Relaxed structures from a DFT study of Ti at the coincidence interface of Mo(110) with O-terminated α-quartz SiO2(0001)

They can include metastable forms and reference structures, such as a clean host or a free molecule. Learned potentials proposed many of the starting structures, and made any amorphous part.

A periodic cell (Mo100O72Si30Ti), relaxed in r2SCAN with the first 35 atoms held:
203
Lattice="-5.4572 7.7176 0 -11.8239 -5.1451 0 0.0711 -0.8247 23.7967" pbc="T T T"
Mo -11.497 -1.322 0.016
Mo -6.066 6.372 0.036
Mo -10.755 -3.882 0.142
Mo -14.227 -1.244 0.085
Mo -3.311 -1.147 0.101
Mo -9.755 1.146 0.109
Mo -10.728 4.047 0.104
Mo -8.928 -1.288 0.152
Mo -15.163 1.236 0.177
Mo -4.249 1.394 0.173
Mo -5.194 3.97 0.153
Si -12.531 -2.792 21.05
Si -7.523 -2.19 21.165
Si -2.848 -1.933 21.163
Si -14.877 1.474 21.179
Si -10.098 1.715 21.177
Si -5.642 1.717 21.191
O -11.284 -2.181 21.86
O -13.486 1.748 22.001
O -7.02 1.66 22.048
O -8.462 -3.113 22.134
O -4.182 -2.129 22.053
O -1.855 1.932 22.136
O -6.837 -1.115 22.19
O -10.925 0.724 22.181
O -9.459 2.805 22.216
O -1.784 -1.354 22.317
O -4.506 1.902 22.337
O -16.039 1.476 22.351
Mo -13.236 3.101 23.634
Mo -7.103 0.399 23.694
Mo -1.542 0.508 23.728
Mo -12.432 0.595 23.664
Mo -7.851 2.904 23.659
Mo -5.852 -2.061 23.792
Mo -11.587 2.62 2.143
Mo -11.582 -5.104 2.211
Mo -9.724 -2.566 2.228
Mo -13.322 0.015 2.231
Mo -10.667 0.046 2.244
Mo -7.891 -0.005 2.248
Mo -5.203 0.038 2.21
Mo -14.249 2.586 2.2
Mo -8.796 2.593 2.156
Mo -6.122 2.617 2.202
Mo -3.339 2.595 2.227
Mo -9.716 5.158 2.215
Mo -7.018 5.183 2.212
Mo -12.469 -2.541 2.257
Mo -7.02 -2.51 2.251
Mo -2.428 0.029 2.279
Mo -4.253 5.176 2.264
Mo -6.085 -1.276 4.449
Mo -9.746 1.322 4.442
Mo -10.623 3.879 4.436
Mo -7.918 3.88 4.447
Mo -10.631 -3.839 4.473
Mo -14.271 -1.251 4.482
Mo -11.545 -1.277 4.48
Mo -3.37 -1.254 4.464
Mo -8.837 -1.243 4.464
Mo -15.185 1.318 4.46
Mo -12.449 1.317 4.465
Mo -7.009 1.314 4.45
Mo -4.277 1.31 4.467
Mo -1.548 1.318 4.47
Mo -13.355 3.879 4.456
Mo -5.184 3.875 4.468
Mo -6.091 6.447 4.474
Mo -11.547 -5.1 6.687
Mo -9.728 -2.55 6.696
Mo -7.002 -2.552 6.67
Mo -12.446 -2.545 6.691
Mo -13.362 0.017 6.684
Mo -10.646 0.026 6.698
Mo -7.913 0.02 6.667
Mo -5.178 0.037 6.68
Mo -2.441 0.03 6.695
Mo -14.282 2.597 6.692
Mo -11.557 2.594 6.698
Mo -8.825 2.605 6.682
Mo -6.094 2.605 6.676
Mo -3.356 2.608 6.704
Mo -9.732 5.163 6.684
Mo -7 5.176 6.684
Mo -4.273 5.175 6.689
Mo -10.625 -3.813 8.924
Mo -14.306 -1.295 8.907
Mo -6.085 -1.285 8.901
Mo -3.367 -1.266 8.914
Mo -8.861 -1.239 8.904
Mo -15.173 1.312 8.916
Mo -12.472 1.302 8.901
Mo -9.725 1.304 8.926
Mo -7.023 1.331 8.893
Mo -4.23 1.271 8.895
Mo -13.372 3.878 8.95
Mo -10.628 3.868 8.943
Mo -7.931 3.894 8.945
Mo -5.187 3.901 8.934
Mo -6.091 6.465 8.877
Mo -11.573 -1.257 9.027
Mo -1.521 1.319 9.004
Mo -5.207 0.03 10.943
Mo -11.549 2.477 10.947
Mo -11.49 -5.116 11.027
Mo -7.89 0.008 10.963
Mo -5.979 2.438 11.034
Mo -7.011 5.321 10.951
Mo -7.116 -2.383 11.096
Ti -13.47 -0.034 11.067
Mo -14.243 2.651 11.131
Mo -4.312 5.198 11.112
Mo -9.568 -2.507 11.235
Mo -10.775 -0.008 11.178
Mo -2.267 0.081 11.173
Mo -3.522 2.55 11.204
Mo -8.803 2.762 11.261
Mo -9.765 4.974 11.255
O -10.225 -4.103 12.529
O -14.708 -0.961 12.494
O -4.135 -0.843 12.505
O -8.897 0.833 12.594
O -12.74 2.674 12.707
O -7.189 2.873 12.696
O -5.811 5.091 12.69
O -5.91 -2.839 12.777
O -12.439 -0.022 12.752
O -0.658 0.122 12.83
O -2.983 1.372 12.827
O -10.151 -1.356 12.856
Si -13.559 -0.738 13.684
Si -9.298 -0.271 13.735
Si -3.691 0.193 13.696
Si -11.968 3.685 13.72
Si -6.463 3.975 13.657
Si -11.198 -4.703 13.763
O -13.015 -2.116 14.276
O -15.783 1.777 14.3
O -8.01 -0.913 14.475
O -10.77 2.945 14.529
O -5.295 3.238 14.491
O -4.93 0.666 14.611
O -2.641 -0.537 14.67
O -7.519 4.605 14.69
O -7.576 -3.469 14.803
O -10.217 0.397 14.875
O -14.148 -0.003 14.989
O -11.528 -3.921 15.135
Si -5.401 1.953 15.461
Si -7.809 -2.077 15.589
Si -15.205 1.045 15.609
Si -10.536 1.784 15.634
Si -8.057 5.841 15.561
Si -12.519 -2.756 15.664
O -4.07 -2.293 16.05
O -6.904 1.715 15.969
O -4.624 5.512 16.393
O -9.127 -2.191 16.486
O -6.562 -1.77 16.549
O -11.861 1.562 16.497
O -11.693 -1.752 16.622
O -1.934 1.853 16.551
O -9.343 2.172 16.646
O -14.417 1.969 16.681
O -4.504 2.255 16.747
O -7.127 6.164 16.831
Si -5.124 -1.988 17.223
Si -7.875 1.896 17.243
Si -10.343 -1.91 17.497
Si -13.049 1.828 17.537
Si -3.12 2.335 17.545
Si -5.672 6.05 17.505
O -11.55 -5.39 18.049
O -4.721 -0.618 17.966
O -14.742 -1.307 18.086
O -7.792 0.548 18.139
O -7.46 3.152 18.169
O -10.546 4.501 18.273
O -10.111 -0.559 18.358
O -12.791 3.202 18.355
O -10.426 -3.127 18.533
O -13.1 0.614 18.596
O -3.24 1.371 18.827
O -5.779 5.07 18.77
Si -10.955 -4.467 19.222
Si -8.783 -0.168 19.203
Si -13.919 -0.592 19.279
Si -4.087 0.075 19.268
Si -11.528 3.669 19.256
Si -6.688 3.894 19.376
O -8.204 -1.513 19.869
O -10.865 2.363 19.916
O -12.975 -1.693 19.954
O -3.01 -0.874 19.98
O -15.191 2.572 20.039
O -5.659 2.938 20.149
O -12.141 -4.151 20.264
O -5.288 0.412 20.301
O -14.866 0.03 20.439
O -8.987 0.83 20.433
O -6.403 -3.129 20.516
O -7.748 4.438 20.47

A periodic cell (Mo100O72Si30Ti), relaxed in r2SCAN with the first 35 atoms held:
203
Lattice="-5.4572 7.7176 0 -11.8239 -5.1451 0 0.0711 -0.8247 23.7967" pbc="T T T"
Mo -11.497 -1.322 0.016
Mo -6.066 6.372 0.036
Mo -10.755 -3.882 0.142
Mo -14.227 -1.244 0.085
Mo -3.311 -1.147 0.101
Mo -9.755 1.146 0.109
Mo -10.728 4.047 0.104
Mo -8.928 -1.288 0.152
Mo -15.163 1.236 0.177
Mo -4.249 1.394 0.173
Mo -5.194 3.97 0.153
Si -12.531 -2.792 21.05
Si -7.523 -2.19 21.165
Si -2.848 -1.933 21.163
Si -14.877 1.474 21.179
Si -10.098 1.715 21.177
Si -5.642 1.717 21.191
O -11.284 -2.181 21.86
O -13.486 1.748 22.001
O -7.02 1.66 22.048
O -8.462 -3.113 22.134
O -4.182 -2.129 22.053
O -1.855 1.932 22.136
O -6.837 -1.115 22.19
O -10.925 0.724 22.181
O -9.459 2.805 22.216
O -1.784 -1.354 22.317
O -4.506 1.902 22.337
O -16.039 1.476 22.351
Mo -13.236 3.101 23.634
Mo -7.103 0.399 23.694
Mo -1.542 0.508 23.728
Mo -12.432 0.595 23.664
Mo -7.851 2.904 23.659
Mo -5.852 -2.061 23.792
Mo -11.587 2.619 2.142
Mo -11.583 -5.106 2.209
Mo -9.727 -2.566 2.227
Mo -13.323 0.014 2.231
Mo -10.669 0.044 2.243
Mo -7.891 -0.006 2.247
Mo -5.204 0.037 2.208
Mo -14.25 2.586 2.2
Mo -8.796 2.591 2.155
Mo -6.12 2.616 2.205
Mo -3.341 2.595 2.225
Mo -9.715 5.158 2.213
Mo -7.02 5.182 2.209
Mo -12.471 -2.544 2.255
Mo -7.022 -2.513 2.25
Mo -2.429 0.03 2.284
Mo -4.253 5.176 2.264
Mo -6.082 -1.274 4.447
Mo -9.745 1.318 4.439
Mo -7.01 1.313 4.448
Mo -13.358 3.882 4.449
Mo -10.625 3.875 4.436
Mo -7.915 3.882 4.444
Mo -10.636 -3.836 4.475
Mo -14.27 -1.254 4.483
Mo -11.546 -1.276 4.484
Mo -3.37 -1.256 4.461
Mo -8.836 -1.245 4.462
Mo -15.187 1.318 4.46
Mo -12.451 1.315 4.46
Mo -4.274 1.312 4.474
Mo -1.547 1.315 4.465
Mo -5.188 3.875 4.465
Mo -6.087 6.445 4.475
Mo -11.555 -5.097 6.684
Mo -9.728 -2.552 6.692
Mo -7.005 -2.552 6.664
Mo -12.455 -2.536 6.712
Mo -13.371 0.016 6.683
Mo -10.647 0.022 6.696
Mo -7.912 0.013 6.664
Mo -5.184 0.033 6.672
Mo -2.439 0.028 6.699
Mo -14.283 2.597 6.687
Mo -11.558 2.592 6.679
Mo -8.826 2.596 6.676
Mo -6.1 2.603 6.678
Mo -3.359 2.599 6.699
Mo -9.729 5.159 6.681
Mo -7.005 5.174 6.685
Mo -4.266 5.165 6.695
Mo -10.63 -3.81 8.932
Mo -6.08 -1.296 8.892
Mo -3.381 -1.26 8.908
Mo -8.868 -1.23 8.916
Mo -15.202 1.321 8.885
Mo -12.441 1.3 8.899
Mo -9.736 1.321 8.916
Mo -7.021 1.331 8.89
Mo -4.231 1.28 8.903
Mo -13.387 3.874 8.927
Mo -10.627 3.874 8.924
Mo -7.936 3.895 8.942
Mo -5.182 3.901 8.938
Mo -6.09 6.454 8.884
Mo -14.293 -1.271 8.951
Mo -11.562 -1.268 8.98
Mo -1.535 1.319 9.014
Mo -5.238 0.006 10.948
Mo -11.583 2.544 10.938
Mo -11.498 -5.129 11.021
Mo -7.855 -0.009 10.96
Mo -13.498 0.096 11.027
Mo -6.009 2.444 11.027
Mo -7.047 5.313 10.952
Mo -7.098 -2.439 11.065
Mo -14.251 2.572 11.143
Mo -4.302 5.187 11.133
Mo -9.575 -2.475 11.236
Mo -2.277 0.078 11.175
Mo -3.56 2.521 11.211
Mo -8.884 2.629 11.209
Mo -9.769 5.001 11.231
Ti -10.74 -0.025 11.385
O -10.207 -4.127 12.508
O -14.718 -0.968 12.511
O -4.147 -0.862 12.507
O -9.025 0.778 12.546
O -12.743 2.653 12.739
O -7.245 2.892 12.661
O -5.823 5.077 12.672
O -5.902 -2.86 12.774
O -12.387 -0.123 12.753
O -0.652 0.129 12.832
O -2.995 1.356 12.832
O -10.14 -1.425 12.938
Si -6.487 3.96 13.636
Si -13.553 -0.78 13.688
Si -3.698 0.172 13.696
Si -11.96 3.676 13.729
Si -11.182 -4.707 13.753
Si -9.296 -0.308 13.766
O -13.067 -2.164 14.308
O -15.775 1.764 14.288
O -5.316 3.206 14.449
O -7.967 -0.883 14.482
O -10.76 2.941 14.541
O -4.936 0.639 14.615
O -2.637 -0.549 14.665
O -7.518 4.593 14.689
O -7.56 -3.454 14.807
O -10.196 0.394 14.898
O -14.109 0.013 14.973
O -11.497 -3.922 15.128
Si -5.39 1.942 15.449
Si -7.784 -2.062 15.592
Si -15.182 1.043 15.597
Si -10.521 1.784 15.649
Si -8.044 5.832 15.561
Si -12.505 -2.782 15.679
O -6.882 1.71 15.987
O -4.053 -2.3 16.062
O -4.596 5.504 16.387
O -9.111 -2.166 16.477
O -11.842 1.56 16.514
O -6.544 -1.766 16.56
O -11.677 -1.748 16.605
O -1.884 1.812 16.605
O -14.4 1.974 16.668
O -9.325 2.177 16.652
O -4.454 2.268 16.701
O -7.101 6.157 16.819
Si -5.107 -1.989 17.232
Si -7.86 1.894 17.253
Si -10.332 -1.904 17.488
Si -13.041 1.834 17.539
Si -3.099 2.329 17.547
Si -5.647 6.043 17.497
O -11.529 -5.398 18.045
O -4.708 -0.614 17.967
O -14.724 -1.308 18.076
O -7.785 0.546 18.146
O -7.448 3.152 18.174
O -10.534 4.502 18.283
O -10.109 -0.557 18.358
O -12.787 3.211 18.353
O -10.417 -3.129 18.515
O -13.101 0.622 18.602
O -3.261 1.386 18.839
O -5.762 5.065 18.764
Si -10.947 -4.464 19.216
Si -8.782 -0.169 19.206
Si -13.917 -0.588 19.279
Si -4.089 0.079 19.276
Si -11.524 3.671 19.258
Si -6.676 3.899 19.377
O -8.207 -1.516 19.869
O -10.866 2.362 19.916
O -12.974 -1.687 19.959
O -3.008 -0.866 19.986
O -15.188 2.579 20.043
O -5.651 2.941 20.153
O -12.139 -4.143 20.25
O -5.296 0.409 20.303
O -14.87 0.032 20.434
O -8.986 0.829 20.435
O -6.401 -3.127 20.518
O -7.74 4.444 20.465

A periodic cell (Mo100O72Si30Ti), relaxed in r2SCAN with the first 35 atoms held:
203
Lattice="-5.4572 7.7176 0 -11.8239 -5.1451 0 0.0711 -0.8247 23.7967" pbc="T T T"
Mo -11.497 -1.322 0.016
Mo -6.066 6.372 0.036
Mo -10.755 -3.882 0.142
Mo -14.227 -1.244 0.085
Mo -3.311 -1.147 0.101
Mo -9.755 1.146 0.109
Mo -10.728 4.047 0.104
Mo -8.928 -1.288 0.152
Mo -15.163 1.236 0.177
Mo -4.249 1.394 0.173
Mo -5.194 3.97 0.153
Si -12.531 -2.792 21.05
Si -7.523 -2.19 21.165
Si -2.848 -1.933 21.163
Si -14.877 1.474 21.179
Si -10.098 1.715 21.177
Si -5.642 1.717 21.191
O -11.284 -2.181 21.86
O -13.486 1.748 22.001
O -7.02 1.66 22.048
O -8.462 -3.113 22.134
O -4.182 -2.129 22.053
O -1.855 1.932 22.136
O -6.837 -1.115 22.19
O -10.925 0.724 22.181
O -9.459 2.805 22.216
O -1.784 -1.354 22.317
O -4.506 1.902 22.337
O -16.039 1.476 22.351
Mo -13.236 3.101 23.634
Mo -7.103 0.399 23.694
Mo -1.542 0.508 23.728
Mo -12.432 0.595 23.664
Mo -7.851 2.904 23.659
Mo -5.852 -2.061 23.792
Mo -11.584 2.618 2.143
Mo -11.58 -5.106 2.211
Mo -9.722 -2.567 2.226
Mo -13.32 0.014 2.23
Mo -10.665 0.043 2.245
Mo -7.889 -0.005 2.249
Mo -5.202 0.036 2.208
Mo -14.248 2.585 2.201
Mo -8.794 2.591 2.155
Mo -6.118 2.616 2.205
Mo -3.336 2.593 2.226
Mo -9.713 5.157 2.214
Mo -7.018 5.182 2.209
Mo -12.466 -2.542 2.256
Mo -7.02 -2.512 2.252
Mo -2.425 0.029 2.283
Mo -4.251 5.174 2.264
Mo -6.078 -1.275 4.449
Mo -9.74 1.319 4.44
Mo -7.006 1.311 4.448
Mo -10.623 3.875 4.434
Mo -7.913 3.882 4.447
Mo -10.629 -3.838 4.478
Mo -14.264 -1.256 4.484
Mo -11.539 -1.279 4.48
Mo -3.364 -1.256 4.464
Mo -8.833 -1.246 4.468
Mo -15.179 1.315 4.461
Mo -12.446 1.315 4.461
Mo -4.27 1.311 4.471
Mo -1.54 1.312 4.47
Mo -13.351 3.882 4.455
Mo -5.181 3.874 4.462
Mo -6.083 6.444 4.476
Mo -11.539 -5.109 6.686
Mo -12.449 -2.552 6.716
Mo -9.726 -2.555 6.703
Mo -6.995 -2.552 6.671
Mo -13.354 0.005 6.684
Mo -10.643 0.023 6.704
Mo -7.907 0.015 6.665
Mo -5.179 0.035 6.674
Mo -2.435 0.029 6.696
Mo -14.274 2.597 6.689
Mo -11.545 2.596 6.691
Mo -8.819 2.603 6.677
Mo -6.089 2.602 6.674
Mo -3.354 2.596 6.692
Mo -9.723 5.168 6.683
Mo -6.99 5.175 6.677
Mo -4.258 5.166 6.695
Mo -10.616 -3.82 8.94
Mo -14.275 -1.281 8.946
Mo -6.075 -1.288 8.899
Mo -3.358 -1.278 8.907
Mo -8.855 -1.239 8.919
Mo -15.165 1.307 8.885
Mo -12.453 1.315 8.891
Mo -9.707 1.304 8.919
Mo -7.014 1.336 8.892
Mo -4.217 1.272 8.903
Mo -10.618 3.869 8.941
Mo -7.925 3.888 8.93
Mo -5.157 3.895 8.915
Mo -6.104 6.466 8.895
Mo -11.554 -1.261 9.031
Mo -1.526 1.322 8.973
Mo -13.365 3.874 8.954
Mo -5.228 0.036 10.95
Mo -6.971 5.225 10.928
Mo -11.415 -5.151 11.011
Mo -7.858 0.017 10.967
Mo -13.413 0.087 11.042
Mo -11.505 2.47 10.954
Mo -5.989 2.471 11.022
Mo -7.085 -2.403 11.087
Mo -4.274 5.211 11.125
Mo -9.551 -2.47 11.237
Mo -10.795 -0.025 11.218
Mo -3.523 2.52 11.212
Mo -14.235 2.599 11.152
Mo -8.8 2.74 11.236
Mo -9.686 5.094 11.215
Ti -2.333 0.06 11.321
O -10.206 -4.105 12.529
O -14.693 -0.947 12.494
O -4.026 -0.799 12.487
O -8.912 0.831 12.576
O -12.706 2.718 12.698
O -7.193 2.89 12.707
O -5.781 5.091 12.689
O -5.844 -2.829 12.753
O -12.419 -0.001 12.85
O -0.675 0.163 12.758
O -10.143 -1.36 12.887
O -2.975 1.418 12.878
Si -11.221 -4.698 13.732
Si -13.573 -0.737 13.716
Si -9.286 -0.261 13.742
Si -3.683 0.236 13.727
Si -11.916 3.713 13.712
Si -6.455 3.988 13.661
O -13.045 -2.119 14.305
O -15.832 1.765 14.283
O -7.987 -0.888 14.477
O -10.734 2.958 14.528
O -5.298 3.242 14.502
O -4.963 0.66 14.606
O -2.642 -0.499 14.708
O -7.501 4.648 14.688
O -7.525 -3.438 14.79
O -10.191 0.412 14.888
O -14.194 -0.009 15.007
O -11.556 -3.934 15.113
Si -5.417 1.953 15.464
Si -7.793 -2.059 15.585
Si -15.242 1.057 15.605
Si -10.532 1.796 15.639
Si -8.061 5.86 15.576
Si -12.527 -2.768 15.675
O -4.078 -2.287 16.042
O -6.923 1.732 15.97
O -4.654 5.525 16.399
O -9.123 -2.198 16.462
O -11.88 1.574 16.467
O -11.685 -1.767 16.621
O -6.565 -1.748 16.568
O -1.929 1.84 16.578
O -14.437 1.986 16.663
O -9.359 2.18 16.677
O -4.505 2.233 16.745
O -7.152 6.169 16.863
Si -5.124 -1.985 17.227
Si -7.882 1.908 17.254
Si -10.329 -1.916 17.487
Si -13.064 1.832 17.516
Si -5.689 6.062 17.522
Si -3.126 2.329 17.554
O -11.556 -5.376 18.05
O -4.712 -0.618 17.97
O -14.757 -1.31 18.087
O -7.783 0.56 18.148
O -7.457 3.167 18.169
O -10.097 -0.561 18.342
O -12.793 3.198 18.345
O -10.549 4.499 18.271
O -10.407 -3.127 18.531
O -13.112 0.609 18.568
O -3.248 1.376 18.843
O -5.78 5.084 18.79
Si -10.949 -4.461 19.222
Si -8.778 -0.167 19.202
Si -13.922 -0.592 19.272
Si -4.087 0.075 19.276
Si -11.532 3.665 19.251
Si -6.686 3.9 19.383
O -8.202 -1.511 19.868
O -10.868 2.361 19.915
O -12.974 -1.692 19.95
O -3.005 -0.874 19.981
O -15.189 2.572 20.038
O -5.657 2.936 20.146
O -12.136 -4.146 20.262
O -5.291 0.407 20.306
O -14.861 0.032 20.436
O -8.989 0.828 20.432
O -6.409 -3.132 20.511
O -7.749 4.434 20.477

A periodic cell (Mo100O72Si30Ti), relaxed in r2SCAN with the first 35 atoms held:
203
Lattice="-5.4572 7.7176 0 -11.8239 -5.1451 0 0.0711 -0.8247 23.7967" pbc="T T T"
Mo -11.497 -1.322 0.016
Mo -6.066 6.372 0.036
Mo -10.755 -3.882 0.142
Mo -14.227 -1.244 0.085
Mo -3.311 -1.147 0.101
Mo -9.755 1.146 0.109
Mo -10.728 4.047 0.104
Mo -8.928 -1.288 0.152
Mo -15.163 1.236 0.177
Mo -4.249 1.394 0.173
Mo -5.194 3.97 0.153
Si -12.531 -2.792 21.05
Si -7.523 -2.19 21.165
Si -2.848 -1.933 21.163
Si -14.877 1.474 21.179
Si -10.098 1.715 21.177
Si -5.642 1.717 21.191
O -11.284 -2.181 21.86
O -13.486 1.748 22.001
O -7.02 1.66 22.048
O -8.462 -3.113 22.134
O -4.182 -2.129 22.053
O -1.855 1.932 22.136
O -6.837 -1.115 22.19
O -10.925 0.724 22.181
O -9.459 2.805 22.216
O -1.784 -1.354 22.317
O -4.506 1.902 22.337
O -16.039 1.476 22.351
Mo -13.236 3.101 23.634
Mo -7.103 0.399 23.694
Mo -1.542 0.508 23.728
Mo -12.432 0.595 23.664
Mo -7.851 2.904 23.659
Mo -5.852 -2.061 23.792
Mo -11.585 2.617 2.146
Mo -11.58 -5.104 2.211
Mo -9.722 -2.567 2.227
Mo -13.321 0.013 2.23
Mo -10.664 0.044 2.245
Mo -5.201 0.037 2.21
Mo -14.248 2.586 2.198
Mo -8.793 2.593 2.154
Mo -6.119 2.616 2.205
Mo -3.336 2.593 2.227
Mo -9.714 5.157 2.215
Mo -7.017 5.183 2.209
Mo -12.467 -2.542 2.258
Mo -7.018 -2.512 2.25
Mo -7.891 -0.006 2.252
Mo -2.426 0.028 2.281
Mo -4.252 5.174 2.263
Mo -9.742 1.314 4.449
Mo -10.619 3.875 4.437
Mo -7.915 3.877 4.45
Mo -10.625 -3.84 4.473
Mo -14.266 -1.254 4.481
Mo -11.541 -1.28 4.479
Mo -6.078 -1.276 4.45
Mo -3.364 -1.256 4.464
Mo -8.828 -1.249 4.463
Mo -15.18 1.316 4.46
Mo -12.448 1.318 4.456
Mo -7.006 1.311 4.452
Mo -4.269 1.31 4.472
Mo -1.54 1.316 4.47
Mo -13.353 3.881 4.455
Mo -5.181 3.873 4.464
Mo -6.085 6.444 4.475
Mo -11.542 -5.104 6.682
Mo -6.995 -2.559 6.67
Mo -12.445 -2.547 6.7
Mo -9.726 -2.545 6.713
Mo -13.349 0.007 6.691
Mo -10.634 0.034 6.681
Mo -7.902 0.014 6.67
Mo -5.178 0.03 6.68
Mo -2.436 0.022 6.695
Mo -14.271 2.592 6.679
Mo -11.547 2.596 6.688
Mo -8.814 2.605 6.682
Mo -6.089 2.602 6.679
Mo -3.355 2.596 6.694
Mo -9.729 5.162 6.688
Mo -6.989 5.171 6.684
Mo -4.261 5.168 6.689
Mo -10.6 -3.851 8.919
Mo -14.311 -1.279 8.931
Mo -6.084 -1.294 8.905
Mo -3.361 -1.267 8.914
Mo -8.844 -1.24 8.91
Mo -15.179 1.32 8.897
Mo -12.455 1.309 8.886
Mo -9.72 1.294 8.915
Mo -7.007 1.339 8.895
Mo -4.226 1.271 8.896
Mo -10.618 3.866 8.946
Mo -7.924 3.894 8.947
Mo -5.162 3.903 8.936
Mo -6.082 6.455 8.874
Ti -11.58 -1.287 9.048
Mo -1.512 1.322 8.996
Mo -13.359 3.864 8.955
Mo -5.201 0.026 10.944
Mo -6.995 5.319 10.945
Mo -11.483 -5.118 11.028
Mo -7.881 0.004 10.967
Mo -13.398 0.073 11.041
Mo -5.964 2.442 11.045
Mo -11.521 2.46 10.967
Mo -7.112 -2.398 11.103
Mo -4.293 5.201 11.129
Mo -9.568 -2.48 11.23
Mo -10.791 0.037 11.229
Mo -2.264 0.071 11.165
Mo -3.527 2.539 11.208
Mo -14.234 2.585 11.152
Mo -8.789 2.773 11.262
Mo -9.768 4.973 11.267
O -10.197 -4.111 12.516
O -14.699 -0.963 12.496
O -4.109 -0.839 12.498
O -8.897 0.815 12.587
O -12.722 2.734 12.701
O -7.18 2.87 12.709
O -5.796 5.085 12.686
O -5.885 -2.8 12.8
O -0.634 0.124 12.837
O -2.961 1.371 12.823
O -10.151 -1.37 12.88
O -12.437 -0.001 12.866
Si -13.579 -0.763 13.722
Si -9.292 -0.282 13.743
Si -3.679 0.199 13.693
Si -11.937 3.714 13.733
Si -6.454 3.978 13.662
Si -11.168 -4.704 13.761
O -13.042 -2.154 14.294
O -15.747 1.777 14.296
O -7.998 -0.915 14.48
O -10.745 2.947 14.524
O -5.286 3.246 14.499
O -4.93 0.672 14.591
O -2.637 -0.526 14.68
O -7.505 4.622 14.693
O -7.542 -3.464 14.828
O -10.194 0.401 14.886
O -14.197 -0.063 15.033
O -11.498 -3.922 15.135
Si -5.389 1.953 15.458
Si -7.796 -2.07 15.603
Si -15.218 1.034 15.622
Si -10.523 1.788 15.635
Si -8.06 5.848 15.567
Si -12.505 -2.774 15.674
O -4.076 -2.292 16.042
O -6.89 1.72 15.976
O -4.66 5.53 16.388
O -9.116 -2.194 16.495
O -11.859 1.569 16.484
O -11.68 -1.747 16.61
O -6.559 -1.748 16.569
O -1.896 1.829 16.589
O -14.419 1.953 16.689
O -9.336 2.178 16.653
O -4.473 2.238 16.734
O -7.153 6.172 16.854
Si -5.117 -1.982 17.227
Si -7.866 1.9 17.246
Si -10.337 -1.906 17.497
Si -13.042 1.825 17.534
Si -5.691 6.063 17.515
Si -3.101 2.33 17.551
O -4.702 -0.614 17.966
O -11.555 -5.381 18.052
O -14.735 -1.305 18.079
O -7.785 0.553 18.144
O -7.451 3.157 18.17
O -12.785 3.201 18.349
O -10.541 4.505 18.276
O -10.106 -0.553 18.356
O -10.431 -3.12 18.537
O -13.085 0.61 18.595
O -3.24 1.382 18.844
O -5.781 5.08 18.78
Si -10.954 -4.462 19.225
Si -8.779 -0.165 19.204
Si -13.914 -0.59 19.275
Si -4.081 0.081 19.274
Si -11.525 3.67 19.254
Si -6.685 3.898 19.38
O -8.204 -1.512 19.869
O -10.863 2.363 19.914
O -12.975 -1.695 19.953
O -3.004 -0.869 19.985
O -15.19 2.575 20.04
O -5.656 2.941 20.152
O -12.14 -4.152 20.269
O -5.289 0.412 20.301
O -14.862 0.033 20.433
O -8.985 0.83 20.436
O -6.405 -3.13 20.515
O -7.751 4.437 20.471
